Relaxed structures: Pm-3m Ba3SnO(100) on Fm-3m LiF(100)

1 cell of Ba3SnO(100) on 4 of LiF(100), with [001] along [011]; the film is strained by +3.1% and +3.1% in the plane and −1.7% along its normal. The learned potential PET-MAD placed the film on the substrate, for up to three pairs of terminations. DFT then relaxed up to 6 Å on each side of the interface, with the rest of the substrate held and the rest of the film rigid, and the same atoms of each slab alone.

The interface (9 Ba, 36 F, 36 Li, 3 O and 3 Sn atoms), relaxed in r2SCAN+rVV10:
87
Lattice="5.6093 0 0 0 5.6093 0 0 0 46.08" pbc="T T F"
F 1.407 1.402 7.008
F 4.212 1.402 7.008
F 1.407 4.207 7.008
F 4.212 4.207 7.008
Li 0.002 2.803 7.09
Li 2.806 2.803 7.09
Li 0.002 5.607 7.09
Li 2.806 5.607 7.09
F 0.003 0 9.034
F 2.807 0 9.034
Li 1.407 1.404 9.023
Li 4.211 1.404 9.023
F 0.003 2.804 9.034
F 2.807 2.804 9.034
Li 1.407 4.209 9.023
Li 4.211 4.209 9.023
Li 0 0 11.023
Li 2.805 0 11.023
F 1.402 1.402 11.023
F 4.207 1.402 11.023
Li 0 2.805 11.023
Li 2.805 2.805 11.023
F 1.402 4.207 11.023
F 4.207 4.207 11.023
F 0 0 13.006
F 2.805 0 13.006
Li 1.402 1.402 13.006
Li 4.207 1.402 13.006
F 0 2.805 13.006
F 2.805 2.805 13.006
Li 1.402 4.207 13.006
Li 4.207 4.207 13.006
Li 0 0 14.989
Li 2.805 0 14.989
F 1.402 1.402 14.989
F 4.207 1.402 14.989
Li 0 2.805 14.989
Li 2.805 2.805 14.989
F 1.402 4.207 14.989
F 4.207 4.207 14.989
F 0 0 16.973
F 2.805 0 16.973
Li 1.402 1.402 16.973
Li 4.207 1.402 16.973
F 0 2.805 16.973
F 2.805 2.805 16.973
Li 1.402 4.207 16.973
Li 4.207 4.207 16.973
Li 0.002 0 18.986
Li 2.806 0 18.955
F 1.399 1.398 18.974
F 4.213 1.397 18.974
Li 0.001 2.805 18.955
Li 2.806 2.804 18.971
F 1.399 4.211 18.974
F 4.213 4.211 18.974
F 2.808 2.804 20.916
F 0.003 -0.001 21.015
F 2.807 0 20.959
Li 1.432 1.429 20.983
Li 4.184 1.427 20.983
F 0.002 2.804 20.958
Li 1.432 4.179 20.983
Li 4.183 4.181 20.983
Li 2.802 -0.001 22.784
Li 0.004 2.806 22.783
Li 0.007 5.608 23.012
F 1.397 1.397 23.071
F 4.219 1.392 23.075
F 1.398 4.212 23.07
F 4.218 4.216 23.074
Li 2.83 2.798 23.703
O 2.826 2.798 25.654
Ba 0.08 2.787 25.801
Ba 2.872 5.588 25.806
Sn 0.064 5.593 28.19
Ba 2.883 2.784 28.396
Ba 0.073 2.786 31.017
O 2.878 2.786 31.017
Ba 2.878 5.591 31.017
Ba 2.878 2.786 33.69
Sn 0.073 5.591 33.69
Ba 0.071 2.788 36.319
Ba 2.877 5.598 36.323
O 2.872 2.783 36.464
Sn 0.071 5.594 38.591
Ba 2.874 2.785 39.094

The strained slab of Pm-3m Ba3SnO(100) alone (9 Ba, 3 O and 3 Sn atoms), relaxed in r2SCAN+rVV10:
15
Lattice="5.6093 0 0 0 5.6093 0 0 0 26.88" pbc="T T F"
Ba 2.911 0.054 6.672
Ba 0.032 2.774 6.698
O 3.059 2.61 6.884
Sn 0.117 5.568 9.268
Ba 2.879 2.814 9.413
Ba 0.112 2.778 12.083
O 2.916 2.778 12.083
Ba 2.916 5.583 12.083
Ba 2.916 2.778 14.756
Sn 0.112 5.583 14.756
Ba 0.109 2.78 17.385
Ba 2.915 5.59 17.389
O 2.91 2.775 17.529
Sn 0.109 5.586 19.657
Ba 2.912 2.777 20.16

The interface (9 Ba, 36 F, 36 Li, 3 O and 3 Sn atoms), relaxed in r2SCAN+rVV10:
87
Lattice="5.6093 0 0 0 5.6093 0 0 0 46.08" pbc="T T F"
F 1.407 1.402 6.99
F 4.212 1.402 6.99
F 1.407 4.207 6.99
F 4.212 4.207 6.99
Li 0.002 2.803 7.072
Li 2.806 2.803 7.072
Li 0.002 5.607 7.072
Li 2.806 5.607 7.072
F 0.003 0 9.016
F 2.807 0 9.016
Li 1.407 1.404 9.005
Li 4.211 1.404 9.005
F 0.003 2.804 9.016
F 2.807 2.804 9.016
Li 1.407 4.209 9.005
Li 4.211 4.209 9.005
Li 0 0 11.005
Li 2.805 0 11.005
F 1.402 1.402 11.005
F 4.207 1.402 11.005
Li 0 2.805 11.005
Li 2.805 2.805 11.005
F 1.402 4.207 11.005
F 4.207 4.207 11.005
F 0 0 12.988
F 2.805 0 12.988
Li 1.402 1.402 12.988
Li 4.207 1.402 12.988
F 0 2.805 12.988
F 2.805 2.805 12.988
Li 1.402 4.207 12.988
Li 4.207 4.207 12.988
Li 0 0 14.971
Li 2.805 0 14.971
F 1.402 1.402 14.971
F 4.207 1.402 14.971
Li 0 2.805 14.971
Li 2.805 2.805 14.971
F 1.402 4.207 14.971
F 4.207 4.207 14.971
F 0 0 16.955
F 2.805 0 16.955
Li 1.402 1.402 16.955
Li 4.207 1.402 16.955
F 0 2.805 16.955
F 2.805 2.805 16.955
Li 1.402 4.207 16.955
Li 4.207 4.207 16.955
Li 0.009 0 18.94
Li 2.804 0 18.946
F 1.405 1.399 18.939
F 4.212 1.398 18.945
Li 0.007 2.804 18.946
Li 2.807 2.804 18.943
F 1.406 4.209 18.939
F 4.212 4.21 18.945
Li 1.404 1.375 20.936
Li 4.228 1.36 20.931
F 0.031 2.803 20.92
F 2.793 2.803 20.896
Li 1.404 4.232 20.935
Li 4.227 4.247 20.931
F 0.034 5.608 20.938
F 2.791 5.608 20.948
Li 2.871 2.801 22.734
F 4.209 1.421 22.849
Li 5.551 2.802 22.823
F 4.209 4.184 22.851
F 1.43 1.459 23.085
F 1.431 4.146 23.089
Li 2.857 5.608 23.052
Li 5.585 5.608 23.162
Ba 1.691 2.811 25.71
Sn 4.477 0.006 26.283
Ba 1.678 0.004 28.471
O 1.679 2.813 28.453
Ba 4.49 2.811 28.492
Sn 4.495 0.006 31.153
Ba 1.69 2.811 31.153
Ba 1.69 0.006 33.826
O 1.69 2.811 33.826
Ba 4.495 2.811 33.826
Ba 1.683 2.804 36.508
Sn 4.49 0.005 36.708
O 1.696 2.811 39.032
Ba 4.484 2.809 39.171
Ba 1.686 5.609 39.174

The strained slab of Pm-3m Ba3SnO(100) alone (9 Ba, 3 O and 3 Sn atoms), relaxed in r2SCAN+rVV10:
15
Lattice="5.6093 0 0 0 5.6093 0 0 0 26.88" pbc="T T F"
Ba 1.833 2.818 6.753
Sn 4.637 0.016 7.273
O 1.831 2.819 9.398
Ba 1.833 0.016 9.467
Ba 4.64 2.821 9.468
Sn 4.643 0.013 12.138
Ba 1.838 2.818 12.138
Ba 1.838 0.013 14.811
O 1.838 2.818 14.811
Ba 4.643 2.818 14.811
Ba 1.831 2.811 17.493
Sn 4.638 0.012 17.694
O 1.843 2.817 20.017
Ba 1.834 0.006 20.159
Ba 4.631 2.816 20.156
